Relaxed structures: Fm-3m Rh(100) on P-43m Cu3TaTe4(100)

10 cells of Rh(100) on 2 of Cu3TaTe4(100), with [01-3] along [001]; the film is strained by −1.5% and −1.5% in the plane and +1.4% along its normal. The learned potential PET-MAD placed the film on the substrate, for up to three pairs of terminations. DFT then relaxed up to 6 Å on each side of the interface, with the rest of the substrate held and the rest of the film rigid, and the same atoms of each slab alone.

The interface (Cu24Rh70Ta8Te32), relaxed in r2SCAN+rVV10:
134
Lattice="0 5.9073 0 -11.8146 0 0 0 0 50.4" pbc="T T F"
Cu -2.958 2.953 7.555
Te -10.353 1.448 8.576
Te -4.544 1.391 8.626
Te -7.371 4.463 8.582
Te -1.373 4.515 8.626
Cu -11.797 2.9 10.143
Ta -8.864 2.954 10.118
Cu -5.928 3.001 10.145
Cu -8.869 5.906 10.133
Cu -2.961 5.907 10.145
Ta -2.958 2.953 10.184
Te -7.33 1.423 11.672
Te -1.429 1.41 11.685
Te -10.402 4.48 11.675
Te -4.487 4.492 11.688
Cu -8.861 2.954 13.094
Cu -2.954 2.954 13.094
Te -10.391 1.424 14.518
Te -4.484 1.424 14.518
Te -7.331 4.484 14.518
Te -1.424 4.484 14.518
Cu -8.861 0 16.048
Cu -2.954 0 16.048
Ta -8.861 2.954 16.048
Cu -5.907 2.954 16.048
Ta -2.954 2.954 16.048
Cu 0 2.954 16.048
Te -7.331 1.424 17.577
Te -1.424 1.424 17.577
Te -10.391 4.484 17.577
Te -4.484 4.484 17.577
Cu -8.861 2.954 19.001
Cu -2.954 2.954 19.001
Te -10.391 1.424 20.425
Te -4.484 1.424 20.425
Te -7.331 4.484 20.425
Te -1.424 4.484 20.425
Cu -8.861 0 21.955
Cu -2.954 0 21.955
Ta -8.861 2.954 21.955
Cu -5.907 2.954 21.955
Ta -2.954 2.954 21.955
Cu 0 2.954 21.955
Te -7.331 1.424 23.485
Te -1.424 1.424 23.485
Te -10.391 4.484 23.485
Te -4.484 4.484 23.485
Cu -8.861 2.954 24.909
Cu -2.954 2.954 24.909
Te -10.353 1.416 26.281
Te -4.479 1.415 26.278
Te -1.414 4.428 26.297
Te -7.375 4.503 26.296
Cu -5.911 2.975 27.693
Cu -3.002 5.829 27.716
Cu -0.005 2.856 27.779
Cu -8.89 5.903 27.827
Ta -8.843 2.94 27.93
Ta -2.962 2.929 27.896
Te -1.402 1.243 29.242
Te -7.133 1.295 29.227
Te -10.564 4.524 29.243
Te -4.607 4.519 29.243
Cu -10.254 1.383 29.636
Rh -9.564 3.259 31.335
Rh -3.662 3.244 31.367
Rh -8.421 0.889 31.471
Rh -2.539 0.894 31.523
Rh -6.038 2.106 31.489
Rh -0.156 2.1 31.481
Rh -7.231 4.443 31.484
Rh -1.334 4.446 31.496
Rh -10.802 5.646 31.547
Rh -4.882 5.674 31.529
Rh -7.844 2.69 33.348
Rh -6.656 0.318 33.365
Rh -0.746 0.315 33.378
Rh -10.193 1.515 33.367
Rh -4.291 1.516 33.376
Rh -1.937 2.69 33.361
Rh -11.372 3.847 33.361
Rh -5.462 3.861 33.354
Rh -9.004 5.04 33.354
Rh -3.105 5.039 33.365
Rh -8.426 0.918 35.275
Rh -2.518 0.915 35.278
Rh -6.064 2.091 35.277
Rh -0.152 2.085 35.283
Rh -9.607 3.275 35.274
Rh -3.703 3.276 35.285
Rh -7.244 4.456 35.26
Rh -1.335 4.454 35.266
Rh -10.78 5.633 35.272
Rh -4.876 5.636 35.279
Rh -6.652 0.319 37.199
Rh -0.744 0.319 37.199
Rh -10.196 1.501 37.199
Rh -4.289 1.501 37.199
Rh -7.833 2.682 37.199
Rh -1.926 2.682 37.199
Rh -11.377 3.864 37.199
Rh -5.47 3.864 37.199
Rh -9.015 5.045 37.199
Rh -3.107 5.045 37.199
Rh -8.425 0.91 39.118
Rh -2.517 0.91 39.118
Rh -6.062 2.091 39.118
Rh -0.154 2.091 39.118
Rh -9.606 3.273 39.118
Rh -3.699 3.273 39.118
Rh -7.243 4.454 39.118
Rh -1.336 4.454 39.118
Rh -10.787 5.636 39.118
Rh -4.88 5.636 39.118
Rh -6.652 0.317 41.032
Rh -0.745 0.317 41.032
Rh -10.197 1.498 41.032
Rh -4.289 1.498 41.032
Rh -7.834 2.68 41.032
Rh -1.926 2.68 41.032
Rh -11.378 3.861 41.032
Rh -5.471 3.861 41.032
Rh -9.015 5.043 41.032
Rh -3.108 5.043 41.032
Rh -8.426 0.908 42.879
Rh -2.519 0.908 42.879
Rh -6.064 2.089 42.879
Rh -0.156 2.089 42.879
Rh -9.608 3.271 42.879
Rh -3.701 3.271 42.879
Rh -7.245 4.452 42.879
Rh -1.338 4.452 42.879
Rh -10.789 5.634 42.879
Rh -4.882 5.634 42.879

The strained slab of Fm-3m Rh(100) alone (Rh70), relaxed in r2SCAN+rVV10:
70
Lattice="0 5.9073 0 -11.8146 0 0 0 0 25.6" pbc="T T F"
Rh -8.407 0.913 7.119
Rh -2.499 0.911 7.119
Rh -6.044 2.092 7.119
Rh -0.136 2.094 7.119
Rh -9.588 3.274 7.12
Rh -3.681 3.275 7.119
Rh -7.226 4.456 7.119
Rh -1.319 4.456 7.119
Rh -10.77 5.637 7.119
Rh -4.862 5.639 7.119
Rh -6.638 0.32 8.968
Rh -0.73 0.32 8.969
Rh -10.182 1.501 8.968
Rh -4.275 1.502 8.969
Rh -7.819 2.683 8.969
Rh -1.912 2.682 8.968
Rh -11.364 3.864 8.968
Rh -5.457 3.865 8.968
Rh -9.001 5.046 8.968
Rh -3.093 5.046 8.969
Rh -8.411 0.912 10.884
Rh -2.504 0.912 10.884
Rh -6.048 2.093 10.883
Rh -0.141 2.093 10.883
Rh -9.593 3.275 10.883
Rh -3.685 3.275 10.883
Rh -7.23 4.456 10.883
Rh -1.322 4.456 10.884
Rh -10.774 5.638 10.883
Rh -4.867 5.638 10.883
Rh -6.639 0.321 12.801
Rh -0.732 0.321 12.801
Rh -10.183 1.503 12.801
Rh -4.276 1.503 12.801
Rh -7.82 2.684 12.801
Rh -1.913 2.684 12.801
Rh -11.365 3.866 12.801
Rh -5.457 3.866 12.801
Rh -9.002 5.047 12.801
Rh -3.094 5.047 12.801
Rh -8.412 0.912 14.72
Rh -2.504 0.912 14.72
Rh -6.049 2.093 14.72
Rh -0.141 2.093 14.72
Rh -9.593 3.275 14.72
Rh -3.686 3.275 14.72
Rh -7.23 4.456 14.72
Rh -1.323 4.456 14.72
Rh -10.774 5.638 14.72
Rh -4.867 5.638 14.72
Rh -6.639 0.319 16.634
Rh -0.732 0.319 16.634
Rh -10.184 1.5 16.634
Rh -4.276 1.5 16.634
Rh -7.821 2.682 16.634
Rh -1.913 2.682 16.634
Rh -11.365 3.863 16.634
Rh -5.458 3.863 16.634
Rh -9.002 5.045 16.634
Rh -3.095 5.045 16.634
Rh -8.414 0.91 18.481
Rh -2.506 0.91 18.481
Rh -6.051 2.091 18.481
Rh -0.143 2.091 18.481
Rh -9.595 3.273 18.481
Rh -3.688 3.273 18.481
Rh -7.232 4.454 18.481
Rh -1.325 4.454 18.481
Rh -10.776 5.636 18.481
Rh -4.869 5.636 18.481
